Relaxed structures: AcSBr

In AcSBr, a fraction x of the S atoms was replaced by Se. Every composition used one cell of 12 atoms with 4 of these sites, and the atoms and the lattice relaxed.

Ac4SeS3Br4 (I-42m), relaxed in PBEsol:
{"group": "I-42m", "cell": {"a": 7.193, "c": 14.509}, "sites": [["Ac", "8i", 0.2448, 0.2448, 0.396], ["Br", "4d", 0, 0.5, 0.25], ["Br", "4e", 0, 0, 0.2501], ["S", "2b", 0, 0, 0.5], ["S", "4c", 0, 0.5, 0], ["Se", "2a", 0, 0, 0]]}

Ac2SeSBr2 (P-4m2), relaxed in PBEsol:
{"group": "P-4m2", "cell": {"a": 5.12, "c": 7.289}, "sites": [["Ac", "2g", 0, 0.5, 0.2109], ["Br", "1c", 0.5, 0.5, 0.5], ["Br", "1d", 0, 0, 0.5], ["S", "1b", 0.5, 0.5, 0], ["Se", "1a", 0, 0, 0]]}

Ac4Se3SBr4 (I-42m), relaxed in PBEsol:
{"group": "I-42m", "cell": {"a": 7.287, "c": 14.641}, "sites": [["Ac", "8i", 0.2444, 0.2444, 0.6066], ["Br", "4d", 0, 0.5, 0.25], ["Br", "4e", 0, 0, 0.2501], ["S", "2b", 0, 0, 0.5], ["Se", "2a", 0, 0, 0], ["Se", "4c", 0, 0.5, 0]]}

AcSeBr (P4/nmm), relaxed in r2SCAN:
{"group": "P4/nmm", "origin": 2, "cell": {"a": 5.261, "c": 7.473}, "sites": [["Ac", "2c", 0.25, 0.25, 0.7862], ["Br", "2b", 0.25, 0.75, 0.5], ["Se", "2a", 0.25, 0.75, 0]]}

AcSeBr (P4/nmm), relaxed in PBEsol:
{"group": "P4/nmm", "origin": 2, "cell": {"a": 5.185, "c": 7.353}, "sites": [["Ac", "2c", 0.25, 0.25, 0.7841], ["Br", "2b", 0.25, 0.75, 0.5], ["Se", "2a", 0.25, 0.75, 0]]}
